Relaxed structures from a DFT study of SiH2Br2 adsorbed on Si-terminated Mo3Si(110)

They can include metastable forms and reference structures, such as a clean host or a free molecule. Learned potentials proposed many of the starting structures, and made any amorphous part.

A slab (Br2H2Mo48Si25), relaxed in rev-vdW-DF2 with the first 32 atoms held:
77
Lattice="11.9807 0 0 -3.9936 11.2955 0 0 0 22.5" pbc="T T F"
Si 5.99 0 6
Si 9.984 1.412 6
Si 1.997 2.824 6
Si 5.99 4.236 6
Si -1.997 5.648 6
Si 1.997 7.06 6
Si 5.99 8.472 6
Si -1.997 9.884 6
Mo 0.499 0.706 6.865
Mo 3.494 0.706 6.865
Mo -0.499 3.53 6.865
Mo 8.486 3.53 6.865
Mo 4.493 6.354 6.865
Mo 7.488 6.354 6.865
Mo 0.499 9.178 6.865
Mo 3.494 9.178 6.865
Mo 7.987 0.706 7.729
Mo 5.99 2.118 7.729
Mo 3.994 3.53 7.729
Mo 1.997 4.942 7.729
Mo 0 6.354 7.729
Mo -1.997 7.766 7.729
Mo 7.987 9.178 7.729
Mo 5.99 10.589 7.729
Mo 1.498 2.118 8.594
Mo 10.483 2.118 8.594
Mo 6.489 4.942 8.594
Mo 9.485 4.942 8.594
Mo 2.496 7.766 8.594
Mo 5.491 7.766 8.594
Mo -1.498 10.589 8.594
Mo 1.498 10.589 8.594
Si 0.006 0.008 9.444
Si 3.987 1.406 9.427
Si 8.005 2.832 9.441
Si -0.018 4.228 9.441
Si 4 5.653 9.427
Si 7.981 7.052 9.444
Si 0.001 8.484 9.438
Si 3.993 9.871 9.437
Mo 9.46 0.606 10.322
Mo 6.556 0.795 10.314
Mo 5.434 3.443 10.32
Mo 2.553 3.617 10.32
Mo 1.431 6.265 10.314
Mo -1.472 6.454 10.322
Mo -2.578 9.116 10.309
Mo 6.572 9.239 10.309
Mo 3.974 7.744 11.144
Mo 1.997 9.178 11.149
Mo 0.019 10.611 11.144
Mo 2.001 0.724 11.162
Mo 0.005 2.128 11.169
Mo 9.984 3.53 11.174
Mo 7.982 4.932 11.169
Mo 5.986 6.335 11.162
Mo 4.449 2.055 12.104
Mo 7.541 2.168 12.119
Mo 0.446 4.892 12.119
Mo 3.538 5.005 12.104
Mo -0.438 7.853 12.075
Mo 4.432 10.502 12.075
Mo 8.395 7.686 12.255
Mo 7.579 10.668 12.255
Si 5.963 8.518 12.635
Si -1.969 9.837 12.635
Si 6.042 0.066 12.685
Si 9.942 1.332 12.699
Si 2.039 2.896 12.695
Si 5.948 4.164 12.695
Si -1.955 5.727 12.699
Si 1.945 6.994 12.685
H 8.517 7.582 14.076
H 7.456 10.773 14.076
Si 7.987 9.178 14.319
Br 6.311 8.661 15.796
Br -2.32 9.693 15.799

A slab (Br2H2Mo48Si25), relaxed in rev-vdW-DF2 with the first 32 atoms held:
77
Lattice="11.9807 0 0 -3.9936 11.2955 0 0 0 22.5" pbc="T T F"
Si 5.99 0 6
Si 9.984 1.412 6
Si 1.997 2.824 6
Si 5.99 4.236 6
Si -1.997 5.648 6
Si 1.997 7.06 6
Si 5.99 8.472 6
Si -1.997 9.884 6
Mo 0.499 0.706 6.865
Mo 3.494 0.706 6.865
Mo -0.499 3.53 6.865
Mo 8.486 3.53 6.865
Mo 4.493 6.354 6.865
Mo 7.488 6.354 6.865
Mo 0.499 9.178 6.865
Mo 3.494 9.178 6.865
Mo 7.987 0.706 7.729
Mo 5.99 2.118 7.729
Mo 3.994 3.53 7.729
Mo 1.997 4.942 7.729
Mo 0 6.354 7.729
Mo -1.997 7.766 7.729
Mo 7.987 9.178 7.729
Mo 5.99 10.589 7.729
Mo 1.498 2.118 8.594
Mo 10.483 2.118 8.594
Mo 6.489 4.942 8.594
Mo 9.485 4.942 8.594
Mo 2.496 7.766 8.594
Mo 5.491 7.766 8.594
Mo -1.498 10.589 8.594
Mo 1.498 10.589 8.594
Si 11.973 0.007 9.44
Si 3.993 1.397 9.436
Si 7.997 2.818 9.44
Si -0.005 4.228 9.428
Si 4.005 5.658 9.435
Si 7.974 7.053 9.436
Si 0.007 8.485 9.434
Si 3.995 9.884 9.444
Mo 6.57 0.771 10.323
Mo 5.451 3.428 10.314
Mo 2.555 3.615 10.313
Mo 1.44 6.27 10.313
Mo -1.434 6.436 10.313
Mo -2.576 9.104 10.314
Mo 6.527 9.273 10.323
Mo 9.424 0.617 10.355
Mo 0.021 2.127 11.147
Mo 9.989 3.55 11.147
Mo 5.984 6.352 11.146
Mo 0.004 10.581 11.146
Mo 2.003 0.702 11.151
Mo 7.985 4.944 11.151
Mo 3.989 7.764 11.163
Mo 2 9.17 11.163
Mo 4.434 2.032 12.085
Mo 0.457 4.877 12.099
Mo 3.53 4.999 12.107
Mo 8.429 7.678 12.085
Mo -0.453 7.816 12.107
Mo 7.546 2.28 12.158
Mo 7.625 10.695 12.159
Mo 4.412 10.471 12.266
Si 6.013 0.069 12.675
Si 9.996 1.425 12.664
Si 2.047 2.882 12.687
Si 5.911 4.196 12.673
Si -1.955 5.712 12.687
Si 1.953 6.994 12.688
Si 6.052 8.513 12.675
Si -2.004 9.793 12.673
H 4.41 10.469 14.139
Si 9.297 0.437 14.67
Br 7.664 2.348 14.866
Br 7.65 10.829 14.866
H 9.063 0.107 16.11

A slab (Br2H2Mo48Si25), relaxed in rev-vdW-DF2 with the first 32 atoms held:
77
Lattice="11.9807 0 0 -3.9936 11.2955 0 0 0 22.5" pbc="T T F"
Si 5.99 0 6
Si 9.984 1.412 6
Si 1.997 2.824 6
Si 5.99 4.236 6
Si -1.997 5.648 6
Si 1.997 7.06 6
Si 5.99 8.472 6
Si -1.997 9.884 6
Mo 0.499 0.706 6.865
Mo 3.494 0.706 6.865
Mo -0.499 3.53 6.865
Mo 8.486 3.53 6.865
Mo 4.493 6.354 6.865
Mo 7.488 6.354 6.865
Mo 0.499 9.178 6.865
Mo 3.494 9.178 6.865
Mo 7.987 0.706 7.729
Mo 5.99 2.118 7.729
Mo 3.994 3.53 7.729
Mo 1.997 4.942 7.729
Mo 0 6.354 7.729
Mo -1.997 7.766 7.729
Mo 7.987 9.178 7.729
Mo 5.99 10.589 7.729
Mo 1.498 2.118 8.594
Mo 10.483 2.118 8.594
Mo 6.489 4.942 8.594
Mo 9.485 4.942 8.594
Mo 2.496 7.766 8.594
Mo 5.491 7.766 8.594
Mo -1.498 10.589 8.594
Mo 1.498 10.589 8.594
Si 0 0.015 9.439
Si 3.992 1.404 9.435
Si 8 2.826 9.449
Si -0.009 4.227 9.429
Si 4.013 5.654 9.446
Si 7.972 7.056 9.432
Si 0.011 8.482 9.428
Si 3.988 9.878 9.444
Mo 9.402 0.637 10.324
Mo 6.571 0.772 10.309
Mo 5.478 3.426 10.333
Mo 2.558 3.622 10.312
Mo 1.443 6.269 10.317
Mo -1.434 6.443 10.316
Mo -2.561 9.091 10.313
Mo 6.524 9.275 10.317
Mo 1.99 0.706 11.15
Mo 0.005 2.129 11.149
Mo 8.011 4.965 11.134
Mo -0.014 10.573 11.146
Mo 9.989 3.544 11.157
Mo 5.997 6.36 11.17
Mo 3.991 7.761 11.171
Mo 1.996 9.173 11.165
Mo 4.399 2.014 12.051
Mo 0.454 4.884 12.106
Mo 3.53 4.995 12.124
Mo 8.447 7.713 12.116
Mo -0.455 7.832 12.096
Mo 7.539 10.68 12.087
Mo 4.398 10.472 12.193
Mo 7.584 2.204 12.304
Si 5.991 0.091 12.643
Si 9.975 1.363 12.676
Si 2.031 2.89 12.686
Si 5.92 4.199 12.674
Si -1.957 5.71 12.691
Si 1.951 6.994 12.693
Si 6.057 8.537 12.679
Si -2.051 9.823 12.684
H 7.017 3.285 13.693
Si 7.716 1.507 14.688
Br 4.254 10.473 14.96
H 6.551 1.557 15.627
Br 9.371 2.465 15.94
